Relaxed structures from a DFT study of an interstitial N2 molecule in amorphous In-Zn oxide (In:Zn = 5:1)

They can include metastable forms and reference structures, such as a clean host or a free molecule. Learned potentials proposed many of the starting structures, and made any amorphous part.

A periodic cell (In60N2O102Zn12), relaxed in r2SCAN:
176
Lattice="13.2524 0 0 0 13.2524 0 0 0 13.2524" pbc="T T T"
O 12.206 5.467 0.006
In 10.778 6.984 0.03
In 6.802 9.664 0.041
O 4.282 2.283 0.108
O 4.703 9.864 0.227
In 7.457 6.449 0.286
Zn 4.237 11.692 0.357
O 6.29 4.747 0.527
In 10.094 11.489 0.581
O 11.418 2.869 0.748
O 8.815 13.231 0.738
O 6.029 12.655 0.765
O 1.701 4.116 0.895
Zn 9.787 4.409 1.155
O 1.511 9.285 1.281
O 3.088 12.934 1.332
O 6.854 8.098 1.378
O 8.429 10.495 1.438
O 11.701 10.225 1.477
In 4.814 1.017 1.723
In 10.123 1.381 1.712
In 12.982 11.989 1.722
In 1.65 2.198 1.756
In 12.685 4.556 1.825
In 2.333 5.909 1.843
In 12.95 8.296 1.878
O 10.93 7.662 2.006
O 8.409 5.736 2.087
O 11.056 12.771 2.062
O 8.841 2.995 2.231
In 6.994 4.122 2.399
O 3.507 7.622 2.37
In 7.275 12.013 2.449
O 0.588 0.551 2.516
O 0.391 6.332 2.614
Zn 10.184 9.524 2.632
O 10.883 4.773 2.894
O 5.991 2.364 2.95
O 3.245 1.815 3.055
Zn 7.323 8.62 3.073
O 0.397 3.268 3.152
In 2.301 9.355 3.275
O 0.908 11.285 3.276
In 2.451 12.804 3.345
In 9.882 6.568 3.486
O 5.579 12.988 3.476
O 8.409 0.032 3.608
O 3.033 5.001 3.658
O 3.511 10.98 3.718
O 10.93 1.654 3.754
O 0.13 8.871 3.944
O 6.832 10.414 3.938
O 5.776 4.868 3.97
O 9.103 8.48 3.977
In 4.38 6.866 4.141
In 13.005 1.444 4.248
In 4.326 3.275 4.162
In 9.814 3.406 4.197
O 10.763 10.645 4.206
In 10.307 12.796 4.268
Zn 1.218 4.463 4.441
O 6.39 7.539 4.462
In 6.829 1.111 4.637
In 12.828 10.824 4.827
In 5.187 11.355 4.869
O 8.869 5.399 4.976
O 1.769 0.607 5.127
O 2.783 8.192 5.06
O 11.25 7.14 5.213
O 12.275 12.919 5.224
O 8.297 2.459 5.339
In 0.14 7.433 5.401
Zn 7.021 9.069 5.522
In 6.877 5.691 5.581
O 0.281 2.906 5.699
In 10.37 9.114 5.739
O 5.126 1.847 5.791
O 1.079 5.698 5.9
O 3.336 3.787 6.144
O 10.709 3.896 6.098
O 4.811 6.242 6.21
O 1.228 10.548 6.164
O 6.44 12.674 6.18
O 9.668 12.845 6.288
O 5.299 9.506 6.446
O 3.794 11.761 6.485
In 2.025 2.253 6.597
O 8.522 9.703 6.645
In 10.089 5.846 6.686
In 3.118 9.58 6.7
In 1.825 12.474 6.678
O 11.707 10.511 6.753
In 2.869 5.974 6.892
In 8.119 11.768 6.949
In 9.073 2.798 7.229
O 6.82 4.21 7.223
O 7.549 6.948 7.203
In 12.281 3.313 7.33
In 11.484 12.834 7.309
In 5.007 3.307 7.367
O 0.19 8.152 7.41
In 4.851 0.123 7.467
O 10.5 7.651 7.7
In 5.507 7.757 7.682
O 11.099 1.694 7.842
O 2.751 0.765 7.854
O 3.327 7.803 7.942
O 0.218 12.634 8.038
In 0.092 10.207 8.076
O 0.803 2.729 8.387
O 9.38 4.66 8.379
O 12.499 5.091 8.405
In 8.647 8.358 8.417
O 2.992 4.877 8.673
O 2.149 10.147 8.692
O 8.559 1.668 8.816
O 5.306 1.809 8.771
In 12.347 7.13 8.817
O 7.708 11.784 8.921
In 7.34 5.315 8.991
O 6.733 8.893 9.116
O 5.56 6.372 9.286
O 10.915 12.476 9.336
In 1.078 4.601 9.398
O 4.685 12.39 9.378
In 1.089 0.961 9.482
Zn 7.05 2.117 9.797
In 6.121 10.826 9.8
In 10.376 1.356 9.898
In 2.513 8.32 9.864
O 8.656 6.673 9.98
O 0.967 6.805 10.01
O 9.519 9.487 9.989
O 12.672 10.059 10.069
Zn 4.041 5.605 10.204
O 4.469 9.708 10.242
In 9.258 11.566 10.329
In 2.97 11.195 10.418
O 6.966 3.927 10.537
In 10.072 5.192 10.522
In 4.36 0.845 10.648
O 2.602 1.879 10.63
Zn 5.519 7.97 10.62
O 1.294 12.481 10.602
O 11.466 6.87 10.728
O 12.431 1.061 10.776
O 10.896 3.326 10.765
In 12.485 12.113 10.895
O 9.021 0.208 11.154
O 3.771 7.304 11.221
Zn 8.509 8.18 11.18
In 11.257 9.136 11.27
O 0.687 4.199 11.395
O 6.219 1.363 11.463
O 4.014 4.302 11.509
O 2.101 9.563 11.631
O 7.258 11.078 11.7
O 10.804 11.217 11.906
O 3.611 12.544 11.944
In 0.387 6.391 12.026
O 6.829 7.891 12.032
In 12.459 2.746 12.133
In 5.725 3.464 12.246
In 2.49 3.215 12.309
In 7.392 13.141 12.437
N 9.189 2.36 12.5
O 9.703 8.595 12.631
Zn 1.809 13.168 12.599
N 8.213 2.828 12.68
O 9.335 5.511 12.73
O 12.676 8.286 12.783
Zn 0.642 9.936 12.819
O 1.043 1.708 13.018
O 0.27 11.86 12.97
In 3.239 8.427 13.12
O 2.018 6.761 13.234

A periodic cell (In60N2O102Zn12), relaxed in HSE06:
176
Lattice="13.2524 0 0 0 13.2524 0 0 0 13.2524" pbc="T T T"
O 4.309 2.243 0.043
O 12.223 5.486 0.018
O 2.036 6.777 0
In 10.798 7 0.024
In 6.802 9.658 0.036
O 4.705 9.845 0.241
In 7.468 6.452 0.295
Zn 4.257 11.687 0.368
O 6.329 4.735 0.502
In 10.09 11.509 0.582
O 8.868 0.021 0.699
O 11.439 2.867 0.737
O 6.049 12.671 0.764
O 1.754 4.113 0.895
Zn 9.783 4.424 1.164
O 1.492 9.276 1.313
O 3.11 12.931 1.349
O 6.906 8.109 1.371
O 8.399 10.543 1.404
O 11.68 10.239 1.467
In 4.812 1.024 1.699
In 10.154 1.396 1.71
In 12.966 11.988 1.734
In 1.634 2.215 1.761
In 12.677 4.566 1.829
In 2.357 5.904 1.847
In 12.971 8.27 1.91
O 10.963 7.645 2.008
O 8.41 5.734 2.095
O 11.058 12.781 2.071
O 8.863 2.997 2.239
In 7.005 4.119 2.383
O 3.504 7.608 2.395
O 0.588 0.561 2.519
In 7.259 12.004 2.458
O 0.413 6.31 2.599
Zn 10.224 9.521 2.638
O 6.007 2.359 2.885
O 10.883 4.781 2.902
O 3.251 1.842 3.018
O 0.388 3.282 3.148
Zn 7.314 8.623 3.085
In 2.311 9.369 3.281
O 0.884 11.297 3.284
In 2.431 12.817 3.331
In 9.882 6.574 3.486
O 5.598 12.991 3.469
O 8.414 0 3.612
O 3.057 4.993 3.664
O 3.49 11.015 3.726
O 10.942 1.66 3.756
O 6.796 10.416 3.947
O 5.815 4.843 3.968
O 9.118 8.489 3.951
O 0.143 8.857 3.971
In 4.346 3.281 4.125
In 9.828 3.409 4.199
In 4.362 6.9 4.167
O 10.781 10.65 4.215
In 13.013 1.449 4.253
In 10.315 12.799 4.272
Zn 1.229 4.493 4.423
O 6.376 7.547 4.464
In 6.851 1.124 4.588
In 12.833 10.821 4.842
In 5.168 11.39 4.86
O 8.875 5.419 4.984
O 2.833 8.265 5.046
O 1.779 0.616 5.12
O 11.238 7.167 5.227
O 12.275 12.928 5.227
O 8.331 2.44 5.338
In 0.109 7.451 5.453
Zn 6.98 9.085 5.541
In 6.875 5.715 5.568
O 5.162 1.887 5.651
O 0.301 2.906 5.702
In 10.353 9.134 5.735
O 1.123 5.747 5.87
O 10.715 3.908 6.098
O 3.372 3.765 6.209
O 4.798 6.253 6.198
O 1.226 10.553 6.186
O 6.413 12.679 6.201
O 9.678 12.79 6.288
O 5.293 9.507 6.496
O 3.782 11.749 6.493
In 2.032 2.263 6.617
O 8.516 9.709 6.641
In 10.08 5.848 6.687
In 3.121 9.58 6.716
O 11.719 10.496 6.748
In 1.814 12.482 6.654
In 2.887 5.932 6.922
In 8.099 11.772 6.946
In 9.085 2.818 7.223
O 6.843 4.228 7.2
O 7.515 6.965 7.2
In 5.111 3.208 7.267
In 12.287 3.305 7.317
In 11.487 12.838 7.308
O 0.154 8.155 7.446
In 4.838 0.035 7.533
O 10.471 7.634 7.707
In 5.49 7.748 7.696
O 2.75 0.751 7.834
O 11.107 1.695 7.83
O 3.313 7.797 7.939
O 0.221 12.64 8.022
In 0.088 10.212 8.087
O 0.794 2.719 8.4
O 9.369 4.669 8.367
O 12.492 5.094 8.376
In 8.628 8.355 8.414
O 5.328 1.754 8.707
O 2.886 4.941 8.726
O 2.136 10.124 8.713
O 8.581 1.696 8.806
In 12.314 7.123 8.832
O 7.695 11.75 8.914
In 7.32 5.304 8.988
O 6.727 8.877 9.133
O 5.545 6.357 9.282
O 10.918 12.488 9.329
In 1.012 4.603 9.421
O 4.679 12.369 9.434
In 1.105 0.949 9.478
Zn 7.045 2.081 9.78
In 6.126 10.801 9.832
In 10.38 1.362 9.886
In 2.487 8.298 9.855
O 8.63 6.647 9.979
O 0.914 6.823 10.05
O 9.505 9.489 9.983
O 12.64 10.082 10.066
Zn 4.017 5.595 10.204
O 4.467 9.709 10.265
In 9.263 11.57 10.304
In 2.952 11.168 10.438
O 6.931 3.9 10.505
In 10.061 5.196 10.519
O 2.621 1.842 10.637
Zn 5.513 7.951 10.626
O 1.278 12.472 10.597
In 4.364 0.808 10.718
O 11.418 6.877 10.714
O 12.426 1.062 10.78
O 10.899 3.338 10.755
In 12.473 12.12 10.898
O 9.011 0.202 11.117
O 3.749 7.309 11.209
Zn 8.51 8.161 11.175
In 11.243 9.149 11.267
O 6.232 1.33 11.447
O 0.681 4.187 11.411
O 4.005 4.311 11.532
O 2.083 9.549 11.636
O 7.244 11.079 11.71
O 10.793 11.23 11.905
O 6.83 7.885 12.041
O 3.58 12.508 11.963
In 12.457 2.743 12.123
In 0.409 6.4 12.06
In 5.722 3.472 12.223
In 2.5 3.199 12.304
In 7.418 13.134 12.438
N 9.189 2.383 12.479
O 9.712 8.586 12.616
Zn 1.79 13.162 12.607
N 8.211 2.827 12.662
O 9.348 5.534 12.745
O 12.666 8.283 12.777
Zn 0.633 9.928 12.844
O 1.053 1.716 13.024
O 0.262 11.857 12.99
In 3.245 8.432 13.085
